Relaxed structures from a DFT study of interstitial C in SiGe (F-43m)

They can include metastable forms and reference structures, such as a clean host or a free molecule. Learned potentials proposed many of the starting structures, and made any amorphous part.

A periodic cell (CGe128Si128, charge +1, net moment 1 μB), relaxed in r2SCAN:
257
Lattice="-11.0935 11.0935 11.0935 11.0935 -11.0935 11.0935 11.0935 11.0935 -11.0935" pbc="T T T"
Si 9.73 9.703 -9.702
Ge 8.348 8.315 -8.315
Ge 13.869 8.296 -8.295
Si 9.722 6.925 -6.925
Si 15.246 6.895 -6.895
Si 6.985 9.7 -6.904
Ge 5.553 13.865 -5.554
Ge 8.322 5.546 -5.546
Ge 13.872 5.487 -5.486
Ge 11.106 8.307 -5.534
Ge 8.355 11.097 -5.528
Si 9.703 4.155 -4.154
Si 6.93 6.936 -4.169
Si 6.938 12.475 -4.163
Si 15.25 4.072 -4.071
Si 12.485 6.914 -4.143
Si 9.726 9.701 -4.146
Ge 8.282 2.787 -2.786
Ge 11.099 5.523 -2.761
Ge 16.643 5.531 -2.762
Ge 5.534 5.561 -2.785
Ge 8.322 8.316 -2.777
Ge 13.865 8.311 -2.763
Ge 5.55 11.09 -2.778
Ge 2.776 13.856 -2.778
Ge 8.317 13.864 -2.773
Ge 5.533 16.629 -2.777
Ge 13.897 2.616 -2.615
Si 4.15 1.397 -1.397
Si 9.642 1.392 -1.391
Si 12.487 4.129 -1.363
Si 1.395 4.171 -1.396
Si 6.907 4.172 -1.39
Si 4.154 6.945 -1.391
Si 9.705 6.925 -1.385
Si 15.256 6.925 -1.383
Si 6.936 9.705 -1.388
Si 12.481 9.703 -1.38
Si 4.158 12.469 -1.389
Si 1.395 15.24 -1.387
Si 6.908 15.231 -1.391
Si 4.151 18.017 -1.389
Si 15.503 1.245 -1.244
Ge 2.774 0 0.001
Ge 8.274 0 0.001
Ge 13.106 0 0
C 14.976 0 0.001
Ge 19.449 0 0
Ge 0.018 2.78 -0.003
Ge 5.529 2.781 -0.002
Ge 10.969 2.849 -0.017
Ge 16.746 2.824 0.04
Ge 13.865 5.541 0.004
Ge 2.773 5.557 -0.002
Ge 8.275 5.578 -0.006
Ge 0.008 8.33 0.001
Ge 5.534 8.335 -0.002
Ge 11.088 8.317 0
Ge 2.77 11.093 0.001
Ge 8.319 11.093 0.001
Ge 0.008 13.856 0
Ge 5.534 13.851 0.003
Ge 2.773 16.63 0.003
Ge 0.018 19.407 0.005
Si 15.503 -1.245 1.245
Si 4.15 -1.398 1.398
Si 9.641 -1.392 1.393
Si 1.394 1.389 1.39
Si 6.903 1.392 1.393
Si 18.109 1.412 1.413
Si -1.354 4.175 1.387
Si 4.151 4.169 1.39
Si 9.631 4.211 1.407
Si 15.262 4.155 1.375
Si 1.395 6.946 1.388
Si 12.475 6.93 1.384
Si 6.908 6.956 1.392
Si -1.388 9.707 1.387
Si 4.158 9.718 1.39
Si 9.705 9.707 1.386
Si 1.387 12.474 1.391
Si 6.936 12.481 1.389
Si -1.367 15.239 1.393
Si 4.154 15.241 1.392
Si 1.394 18.015 1.397
Si 12.23 1.524 1.525
Ge 13.898 -2.616 2.616
Ge 8.282 -2.787 2.788
Ge 0.018 -0.004 2.78
Ge 5.529 -0.003 2.782
Ge 10.969 -0.019 2.849
Ge 16.747 0.04 2.824
Ge -2.713 2.794 2.795
Ge 2.773 2.779 2.779
Ge 8.279 2.783 2.784
Ge 13.879 2.767 2.768
Ge 11.085 5.549 2.772
Ge 0.017 5.56 2.778
Ge 5.533 5.557 2.778
Ge 2.776 8.331 2.779
Ge 8.317 8.322 2.774
Ge 13.869 8.315 2.763
Ge -0.005 11.094 2.777
Ge 5.551 11.096 2.779
Ge -2.771 13.871 2.778
Ge 2.771 13.857 2.783
Ge 0.012 16.628 2.787
Ge 5.534 16.625 2.786
Si 15.249 -4.072 4.072
Si 12.487 -1.364 4.129
Si 15.249 6.925 4.15
Si 9.703 -4.155 4.156
Si 1.394 -1.396 4.172
Si 6.906 -1.391 4.173
Si -1.354 1.386 4.176
Si 4.151 1.389 4.17
Si 9.632 1.406 4.211
Si 15.262 1.374 4.156
Si -4.148 4.156 4.157
Si 1.392 4.167 4.168
Si 6.91 4.171 4.172
Si 12.473 4.153 4.154
Si -1.389 6.932 4.158
Si 4.156 6.944 4.169
Si 9.705 6.936 4.162
Si 1.382 9.709 4.164
Si 6.938 9.711 4.165
Si -1.388 12.479 4.169
Si 4.163 12.477 4.169
Si 1.391 15.237 4.18
Si 6.93 15.251 4.17
Ge 8.322 -5.547 5.547
Ge 13.872 -5.487 5.488
Ge 11.099 -2.762 5.524
Ge 16.642 -2.763 5.532
Ge 13.865 0.003 5.541
Ge 11.085 2.771 5.55
Ge -2.774 5.547 5.548
Ge 8.319 5.546 5.547
Ge 13.866 5.537 5.538
Ge -0.008 8.322 5.545
Ge 11.111 8.316 5.534
Ge -2.818 11.1 5.516
Ge 8.355 11.089 5.529
Ge 5.534 -2.786 5.562
Ge 2.773 -0.003 5.558
Ge 8.275 -0.007 5.579
Ge 0.017 2.777 5.561
Ge 5.533 2.778 5.558
Ge 2.773 5.556 5.557
Ge 5.553 8.322 5.555
Ge 2.772 11.09 5.553
Ge 0.005 13.855 5.571
Ge 5.549 13.856 5.563
Si 9.722 -6.926 6.926
Si 15.246 -6.896 6.896
Si 6.93 -4.17 6.936
Si 12.485 -4.144 6.914
Si 4.154 -1.392 6.946
Si 9.705 -1.386 6.925
Si 15.256 -1.384 6.925
Si 1.395 1.387 6.947
Si 12.475 1.384 6.931
Si 15.249 4.149 6.925
Si -1.389 4.157 6.932
Si 4.156 4.168 6.945
Si 9.704 4.161 6.937
Si -4.184 6.922 6.922
Si 1.379 6.94 6.941
Si 6.945 6.937 6.938
Si 12.485 6.926 6.926
Si -1.462 9.687 6.883
Si 4.169 9.719 6.938
Si 9.74 9.707 6.919
Si -4.187 12.484 6.922
Si 6.985 12.486 6.905
Si 6.908 1.391 6.956
Si 1.393 12.457 6.965
Ge -0.124 11.111 8.245
Ge 8.348 -8.316 8.316
Ge 13.869 -8.296 8.297
Ge 11.106 -5.535 8.308
Ge 8.322 -2.778 8.317
Ge 13.865 -2.764 8.312
Ge 0.008 0 8.331
Ge 5.534 -0.003 8.336
Ge 11.088 -0.001 8.318
Ge 2.776 2.778 8.332
Ge 8.317 2.774 8.323
Ge -0.008 5.544 8.323
Ge 11.11 5.533 8.317
Ge 5.553 5.554 8.323
Ge -2.814 8.31 8.311
Ge 2.786 8.326 8.327
Ge 8.381 8.299 8.299
Ge 13.866 8.314 8.315
Ge -5.565 11.096 8.313
Ge 5.653 11.054 8.27
Si 1.137 9.569 9.57
Si 9.731 -9.703 9.703
Si 6.985 -6.905 9.701
Si 9.726 -4.146 9.701
Si 6.936 -1.389 9.706
Si 12.481 -1.381 9.704
Si -1.388 1.386 9.708
Si 4.158 1.39 9.719
Si 9.705 1.386 9.708
Si 1.382 4.163 9.71
Si 6.938 4.164 9.712
Si -1.462 6.882 9.688
Si 4.169 6.938 9.72
Si 9.74 6.918 9.708
Si -9.699 9.704 9.705
Si -4.191 9.701 9.702
Si 7.016 9.681 9.682
Ge 8.355 -5.529 11.098
Ge 5.551 -2.778 11.091
Ge 2.77 0 11.094
Ge 8.319 0 11.094
Ge -0.005 2.776 11.095
Ge 5.551 2.778 11.097
Ge -2.818 5.515 11.101
Ge 8.355 5.528 11.09
Ge 2.772 5.553 11.091
Ge -0.124 8.245 11.112
Ge -5.565 8.312 11.097
Ge 5.653 8.27 11.054
Si 6.938 -4.164 12.476
Si 4.158 -1.39 12.469
Si 1.387 1.39 12.475
Si 6.936 1.388 12.482
Si -1.388 4.168 12.48
Si 4.163 4.169 12.478
Si -4.187 6.921 12.485
Si 6.985 6.904 12.487
Si 1.394 6.965 12.458
Ge 5.553 -5.555 13.866
Ge 8.317 -2.774 13.865
Ge 0.008 -0.001 13.857
Ge 5.534 0.003 13.852
Ge -2.771 2.777 13.872
Ge 2.771 2.782 13.858
Ge 0.006 5.57 13.856
Ge 5.549 5.562 13.857
Si 1.395 -1.388 15.241
Si 6.908 -1.392 15.232
Si -1.367 1.392 15.24
Si 4.154 1.392 15.242
Si 1.391 4.179 15.238
Si 6.93 4.169 15.252
Ge 5.533 -2.778 16.63
Ge 2.773 0.003 16.63
Ge 0.012 2.786 16.629
Ge 5.534 2.785 16.626
Si 4.151 -1.389 18.018
Si 1.395 1.396 18.016
Ge 0.018 0.004 19.408

A periodic cell (CGe128Si128), relaxed in r2SCAN:
257
Lattice="-11.0935 11.0935 11.0935 11.0935 -11.0935 11.0935 11.0935 11.0935 -11.0935" pbc="T T T"
Si 9.724 9.705 -9.705
Ge 8.351 8.313 -8.313
Ge 13.869 8.294 -8.294
Si 9.724 6.925 -6.925
Si 15.245 6.892 -6.892
Si 6.998 9.706 -6.899
Si 12.486 9.697 -6.921
Ge 8.323 5.546 -5.546
Ge 13.878 5.479 -5.479
Ge 11.108 8.304 -5.531
Ge 8.365 11.094 -5.522
Si 9.702 4.154 -4.154
Si 6.929 6.937 -4.17
Si 6.939 12.475 -4.168
Si 15.251 4.06 -4.06
Si 12.486 6.909 -4.14
Si 9.733 9.701 -4.139
Ge 8.279 2.787 -2.786
Ge 11.1 5.519 -2.758
Ge 16.648 5.527 -2.76
Ge 5.533 5.562 -2.785
Ge 8.323 8.316 -2.777
Ge 13.866 8.307 -2.76
Ge 5.551 11.091 -2.781
Ge 8.316 13.864 -2.776
Ge 5.531 16.627 -2.779
Ge 13.91 2.599 -2.599
Si 4.149 1.398 -1.398
Si 9.638 1.393 -1.393
Si 12.487 4.119 -1.364
Si 6.904 4.174 -1.391
Si 4.153 6.947 -1.392
Si 9.705 6.923 -1.385
Si 15.257 6.918 -1.382
Si 1.39 9.716 -1.391
Si 6.935 9.706 -1.39
Si 4.158 12.468 -1.391
Si 1.395 15.239 -1.389
Si 6.905 15.228 -1.392
Si 4.15 18.016 -1.39
Si 15.5 1.214 -1.214
Ge 2.773 0 0.001
Ge 8.273 0 0.001
Ge 13.141 0 0
C 14.98 0 0.001
Ge 19.433 0 0.001
Ge 0.015 2.779 -0.004
Ge 5.528 2.782 -0.001
Ge 10.961 2.849 -0.015
Ge 16.738 2.823 0.01
Ge 13.865 5.533 0.005
Ge 2.772 5.558 -0.002
Ge 8.271 5.581 -0.004
Ge 0.013 8.335 0
Ge 5.532 8.337 -0.002
Ge 11.088 8.315 0.001
Ge 2.773 11.093 0.001
Ge 8.319 11.093 0.001
Ge 5.533 13.849 0.003
Ge 0.013 13.851 0.001
Ge 2.772 16.628 0.003
Ge 0.015 19.408 0.005
Si 15.5 -1.215 1.215
Si 4.149 -1.399 1.399
Si 9.638 -1.394 1.394
Si 1.392 1.389 1.39
Si 6.902 1.392 1.393
Si 18.085 1.411 1.412
Si 15.265 4.141 1.367
Si -1.356 4.173 1.389
Si 4.15 4.17 1.391
Si 9.628 4.213 1.404
Si 1.395 6.947 1.39
Si 12.475 6.926 1.383
Si 6.905 6.958 1.393
Si -1.388 9.707 1.388
Si 4.158 9.718 1.392
Si 9.705 9.706 1.387
Si 1.39 12.47 1.392
Si 6.935 12.481 1.391
Si -1.361 15.233 1.393
Si 4.153 15.24 1.393
Si 1.393 18.015 1.397
Si 12.213 1.509 1.51
Ge 13.91 -2.6 2.6
Ge 13.873 2.747 2.748
Ge 8.279 -2.787 2.788
Ge 0.015 -0.005 2.779
Ge 5.528 -0.002 2.783
Ge 10.961 -0.016 2.85
Ge 16.738 0.009 2.824
Ge -2.723 2.785 2.786
Ge 2.771 2.78 2.781
Ge 8.28 2.784 2.785
Ge 11.085 5.545 2.772
Ge 16.642 5.53 2.767
Ge 0.016 5.559 2.779
Ge 5.531 5.559 2.781
Ge 2.775 8.331 2.782
Ge 8.316 8.323 2.777
Ge 13.869 8.312 2.763
Ge -0.006 11.093 2.779
Ge 5.551 11.096 2.783
Ge -2.771 13.871 2.778
Ge 2.773 13.854 2.786
Ge 0.015 16.625 2.789
Ge 5.533 16.624 2.787
Si 15.251 -4.061 4.061
Si 12.487 -1.365 4.12
Si 15.265 1.366 4.142
Si 12.478 4.141 4.142
Si 15.25 6.92 4.147
Si 9.702 -4.155 4.155
Si 6.904 -1.392 4.175
Si -1.356 1.388 4.174
Si 4.15 1.39 4.171
Si 9.628 1.403 4.214
Si -4.148 4.153 4.154
Si 1.393 4.171 4.172
Si 6.909 4.172 4.173
Si -1.388 6.932 4.16
Si 4.157 6.947 4.174
Si 9.705 6.934 4.161
Si 1.382 9.711 4.168
Si 6.939 9.711 4.17
Si -1.389 12.479 4.171
Si 4.163 12.475 4.176
Si 1.393 15.234 4.184
Si 6.929 15.25 4.171
Ge 8.323 -5.547 5.547
Ge 13.878 -5.48 5.48
Ge 11.1 -2.758 5.519
Ge 16.648 -2.76 5.527
Ge 13.865 0.004 5.534
Ge 11.085 2.771 5.546
Ge 16.642 2.766 5.531
Ge -2.776 5.545 5.546
Ge 8.317 5.548 5.549
Ge 13.864 5.531 5.532
Ge -0.008 8.322 5.549
Ge 11.109 8.315 5.535
Ge -2.822 11.098 5.513
Ge 8.365 11.092 5.523
Ge 5.533 -2.786 5.563
Ge 2.772 -0.003 5.559
Ge 8.271 -0.005 5.582
Ge 0.016 2.778 5.56
Ge 5.531 2.78 5.56
Ge 2.771 5.562 5.563
Ge 5.548 8.327 5.563
Ge 2.771 11.089 5.561
Ge 0.007 13.851 5.575
Ge 5.555 13.853 5.567
Si 9.724 -6.925 6.926
Si 15.245 -6.893 6.893
Si 6.929 -4.171 6.938
Si 12.486 -4.141 6.91
Si 4.153 -1.393 6.948
Si 9.704 -1.386 6.924
Si 15.257 -1.383 6.919
Si 1.395 1.389 6.948
Si 12.475 1.382 6.927
Si 15.25 4.146 6.921
Si -1.388 4.159 6.933
Si 4.157 4.173 6.948
Si 9.705 4.161 6.935
Si -4.184 6.921 6.922
Si 6.945 6.94 6.941
Si 12.487 6.921 6.922
Si -1.466 9.69 6.881
Si 9.737 9.704 6.921
Si -4.189 12.484 6.92
Si 6.998 12.481 6.9
Si 6.905 1.392 6.959
Si 1.385 6.951 6.952
Si 4.172 9.726 6.953
Si 1.393 12.458 6.975
Ge -0.133 11.109 8.245
Ge 8.351 -8.314 8.314
Ge 13.869 -8.295 8.295
Ge 11.108 -5.532 8.305
Ge 8.323 -2.778 8.317
Ge 13.866 -2.761 8.308
Ge 0.013 -0.001 8.336
Ge 5.532 -0.003 8.338
Ge 11.088 0 8.316
Ge 2.775 2.781 8.332
Ge 8.316 2.776 8.324
Ge 13.869 2.762 8.313
Ge -0.008 5.548 8.323
Ge 11.109 5.534 8.316
Ge 5.548 5.562 8.328
Ge -2.814 8.309 8.31
Ge 2.779 8.346 8.347
Ge 8.371 8.308 8.309
Ge 13.865 8.313 8.314
Ge -5.566 11.095 8.312
Ge 5.645 11.083 8.27
Si 1.119 9.584 9.584
Si 9.724 -9.706 9.706
Si 6.998 -6.9 9.706
Si 12.486 -6.922 9.698
Si 9.733 -4.14 9.702
Si 1.39 -1.392 9.717
Si 6.935 -1.39 9.707
Si -1.388 1.387 9.708
Si 4.158 1.391 9.719
Si 9.705 1.386 9.707
Si 1.382 4.167 9.712
Si 6.939 4.169 9.712
Si -1.465 6.88 9.691
Si 9.737 6.92 9.705
Si 4.172 6.952 9.727
Si -9.701 9.703 9.704
Si -4.191 9.7 9.701
Si 6.992 9.682 9.683
Ge 8.365 -5.523 11.095
Ge 5.551 -2.782 11.092
Ge 2.773 0 11.094
Ge 8.319 0 11.094
Ge -0.006 2.778 11.094
Ge 5.551 2.782 11.096
Ge -2.822 5.512 11.099
Ge 8.365 5.522 11.093
Ge 2.771 5.56 11.09
Ge -0.132 8.244 11.109
Ge -5.566 8.311 11.096
Ge 5.645 8.27 11.084
Si 6.939 -4.169 12.476
Si 4.158 -1.392 12.469
Si 1.39 1.392 12.471
Si 6.935 1.39 12.482
Si -1.389 4.17 12.48
Si 4.163 4.175 12.476
Si -4.189 6.919 12.485
Si 6.998 6.899 12.482
Si 1.393 6.974 12.459
Ge 8.316 -2.776 13.865
Ge 0.013 0 13.852
Ge 5.532 0.002 13.85
Ge -2.771 2.777 13.871
Ge 2.773 2.785 13.855
Ge 0.007 5.574 13.852
Ge 5.555 5.566 13.854
Si 1.395 -1.39 15.24
Si 6.905 -1.392 15.229
Si -1.361 1.392 15.234
Si 4.153 1.393 15.241
Si 1.393 4.184 15.235
Si 6.929 4.17 15.251
Ge 5.531 -2.78 16.628
Ge 2.772 0.003 16.629
Ge 0.015 2.788 16.625
Ge 5.533 2.786 16.625
Si 4.15 -1.39 18.017
Si 1.393 1.396 18.016
Ge 0.015 0.004 19.409

A periodic cell (CGe128Si128, charge -1, net moment 1 μB), relaxed in r2SCAN:
257
Lattice="-11.0935 11.0935 11.0935 11.0935 -11.0935 11.0935 11.0935 11.0935 -11.0935" pbc="T T T"
Si 9.722 9.706 -9.706
Ge 8.351 8.312 -8.311
Ge 13.87 8.294 -8.294
Si 9.725 6.925 -6.924
Si 15.244 6.892 -6.891
Si 6.999 9.705 -6.897
Si 12.486 9.697 -6.921
Ge 8.324 5.545 -5.545
Ge 13.88 5.479 -5.479
Ge 11.11 8.304 -5.53
Ge 8.366 11.091 -5.52
Si 9.703 4.153 -4.152
Si 6.93 6.938 -4.171
Si 6.938 12.475 -4.171
Si 15.249 4.058 -4.058
Si 12.486 6.907 -4.139
Si 9.735 9.701 -4.137
Ge 8.287 2.781 -2.78
Ge 11.104 5.514 -2.755
Ge 16.651 5.526 -2.763
Ge 5.535 5.561 -2.786
Ge 8.325 8.314 -2.775
Ge 13.867 8.306 -2.76
Ge 5.55 11.089 -2.784
Ge 8.314 13.863 -2.777
Ge 5.53 16.626 -2.782
Ge 13.92 2.595 -2.595
Si 4.15 1.397 -1.396
Si 9.655 1.392 -1.391
Si 12.489 4.111 -1.365
Si 6.907 4.173 -1.392
Si 4.153 6.948 -1.395
Si 9.705 6.92 -1.384
Si 15.258 6.915 -1.382
Si 6.936 9.706 -1.391
Si 12.484 9.7 -1.376
Si 4.154 12.465 -1.394
Si 1.395 15.239 -1.39
Si 6.898 15.222 -1.392
Si 4.152 18.017 -1.39
Si 15.476 1.214 -1.215
Ge 2.774 -0.001 0.001
Ge 8.283 -0.001 0.001
C 14.985 0.003 -0.004
Ge 19.432 0 0
Ge 0.015 2.78 -0.006
Ge 5.53 2.781 -0.001
Ge 10.975 2.845 -0.002
Ge 16.737 2.815 0
Ge 13.867 5.527 0.002
Ge 2.773 5.559 -0.003
Ge 8.267 5.583 -0.001
Ge 0.013 8.336 -0.001
Ge 5.53 8.34 -0.002
Ge 11.089 8.312 0.001
Ge 2.77 11.092 0
Ge 8.319 11.094 0
Ge 5.527 13.845 0.002
Ge 0.014 13.85 0.001
Ge 2.773 16.629 0.003
Ge 0.014 19.409 0.005
Ge 13.129 -0.161 0.161
Si 15.513 -1.203 1.203
Si 4.151 -1.399 1.399
Si 9.66 -1.389 1.39
Si 1.392 1.39 1.389
Si 6.907 1.392 1.391
Si 18.085 1.414 1.41
Si 15.267 4.132 1.364
Si -1.355 4.176 1.389
Si 4.151 4.171 1.39
Si 9.626 4.211 1.396
Si 1.396 6.95 1.39
Si 12.476 6.921 1.381
Si 6.901 6.962 1.392
Si -1.388 9.708 1.388
Si 4.157 9.721 1.393
Si 9.706 9.706 1.386
Si 1.391 12.47 1.393
Si 6.937 12.482 1.39
Si -1.359 15.231 1.393
Si 4.153 15.24 1.394
Si 1.393 18.015 1.396
Si 12.218 1.494 1.493
Ge 13.921 -2.571 2.571
Ge 13.864 2.738 2.737
Ge 8.289 -2.778 2.778
Ge 0.014 -0.005 2.779
Ge 5.531 -0.001 2.781
Ge 16.749 0.007 2.822
Ge -2.723 2.786 2.783
Ge 2.771 2.781 2.781
Ge 8.278 2.787 2.786
Ge 11.082 5.541 2.769
Ge 16.639 5.526 2.763
Ge 0.016 5.561 2.778
Ge 5.528 5.563 2.782
Ge 2.775 8.334 2.784
Ge 8.315 8.323 2.777
Ge 13.868 8.31 2.759
Ge -0.005 11.093 2.782
Ge 5.552 11.098 2.783
Ge -2.768 13.869 2.78
Ge 2.774 13.854 2.788
Ge 0.016 16.624 2.79
Ge 5.535 16.627 2.786
Ge 10.958 0.017 2.853
Si 15.242 -4.056 4.057
Si 12.486 -1.353 4.097
Si 15.267 1.365 4.132
Si 12.477 4.134 4.135
Si 15.248 6.917 4.144
Si 9.706 -4.15 4.15
Si 6.908 -1.392 4.172
Si -1.357 1.388 4.173
Si 4.152 1.39 4.17
Si 9.611 1.401 4.223
Si -4.149 4.153 4.152
Si 1.393 4.173 4.173
Si 6.908 4.174 4.171
Si -1.387 6.935 4.161
Si 4.155 6.949 4.176
Si 9.706 6.933 4.159
Si 1.383 9.713 4.173
Si 6.939 9.712 4.171
Si -1.389 12.478 4.174
Si 4.165 12.476 4.178
Si 1.393 15.233 4.187
Si 6.931 15.251 4.171
Ge 8.327 -5.543 5.543
Ge 13.884 -5.481 5.481
Ge 16.648 -2.766 5.525
Ge 11.11 -2.75 5.507
Ge 13.865 0.002 5.525
Ge 11.079 2.77 5.544
Ge 16.64 2.763 5.526
Ge -2.777 5.545 5.545
Ge 8.316 5.549 5.548
Ge 13.86 5.527 5.528
Ge 11.11 8.315 5.533
Ge -2.827 11.094 5.511
Ge 8.365 11.095 5.522
Ge 5.535 -2.786 5.56
Ge 2.773 -0.002 5.559
Ge 8.26 -0.003 5.591
Ge 0.015 2.777 5.558
Ge 5.53 2.782 5.561
Ge 2.766 5.566 5.567
Ge -0.011 8.325 5.553
Ge 5.545 8.33 5.567
Ge 2.773 11.091 5.566
Ge 0.01 13.848 5.58
Ge 5.557 13.857 5.567
Si 9.725 -6.924 6.924
Si 15.244 -6.894 6.894
Si 6.931 -4.17 6.937
Si 12.487 -4.138 6.904
Si 4.153 -1.394 6.947
Si 9.707 -1.385 6.918
Si 15.258 -1.382 6.913
Si 1.395 1.391 6.948
Si 12.476 1.382 6.92
Si 15.25 4.145 6.917
Si -1.388 4.16 6.933
Si 4.156 4.176 6.949
Si 9.706 4.161 6.934
Si -4.185 6.923 6.92
Si 6.945 6.942 6.941
Si 12.487 6.921 6.92
Si -1.468 9.698 6.883
Si 9.739 9.705 6.918
Si -4.186 12.486 6.921
Si 6.998 12.48 6.901
Si 6.898 1.392 6.965
Si 1.384 6.958 6.96
Si 4.174 9.729 6.961
Si 1.395 12.458 6.983
Ge -0.119 11.096 8.249
Ge 8.351 -8.311 8.312
Ge 13.871 -8.296 8.297
Ge 11.11 -5.528 8.302
Ge 8.327 -2.775 8.313
Ge 13.867 -2.76 8.304
Ge 0.014 0 8.337
Ge 5.527 -0.001 8.343
Ge 11.089 0.001 8.312
Ge 2.774 2.784 8.333
Ge 8.314 2.777 8.324
Ge 13.867 2.761 8.309
Ge 11.108 5.535 8.316
Ge -0.014 5.55 8.324
Ge 5.546 5.568 8.33
Ge -2.816 8.308 8.307
Ge 8.371 8.31 8.307
Ge 13.865 8.313 8.312
Ge -5.563 11.095 8.312
Ge 5.644 11.093 8.278
Ge 2.771 8.357 8.356
Si 1.125 9.6 9.6
Si 9.723 -9.705 9.705
Si 6.997 -6.901 9.708
Si 12.487 -6.92 9.696
Si 9.734 -4.139 9.701
Si 6.937 -1.39 9.705
Si 12.483 -1.378 9.699
Si -1.388 1.389 9.708
Si 4.154 1.394 9.722
Si 9.706 1.386 9.705
Si 1.383 4.174 9.712
Si 6.938 4.171 9.713
Si -1.482 6.871 9.693
Si 9.736 6.921 9.706
Si 4.174 6.961 9.728
Si -9.701 9.704 9.703
Si -4.186 9.703 9.702
Si 6.992 9.683 9.679
Ge 8.366 -5.522 11.092
Ge 5.552 -2.783 11.09
Ge 2.77 0 11.095
Ge 8.319 0.001 11.093
Ge -0.005 2.782 11.093
Ge 5.55 2.785 11.098
Ge -2.833 5.503 11.096
Ge 8.366 5.521 11.096
Ge 2.771 5.568 11.092
Ge -0.135 8.241 11.077
Ge -5.563 8.312 11.095
Ge 5.655 8.271 11.087
Si 1.393 6.996 12.447
Si 6.939 -4.171 12.475
Si 4.157 -1.392 12.466
Si 1.39 1.395 12.472
Si 6.936 1.391 12.481
Si -1.386 4.176 12.479
Si 4.164 4.181 12.476
Si -4.186 6.922 12.486
Si 6.999 6.897 12.483
Ge 5.53 0.003 13.847
Ge 0.016 5.587 13.844
Ge 8.315 -2.776 13.864
Ge 0.013 0.001 13.851
Ge -2.767 2.781 13.869
Ge 2.774 2.79 13.854
Ge 5.554 5.569 13.86
Si 1.396 -1.39 15.238
Si 6.902 -1.391 15.226
Si -1.36 1.393 15.233
Si 4.153 1.395 15.24
Si 1.394 4.19 15.232
Si 6.93 4.171 15.249
Ge 5.529 -2.782 16.624
Ge 2.773 0.004 16.628
Ge 0.017 2.792 16.622
Ge 5.535 2.786 16.627
Si 4.151 -1.39 18.016
Si 1.393 1.398 18.014
Ge 0.015 0.006 19.407
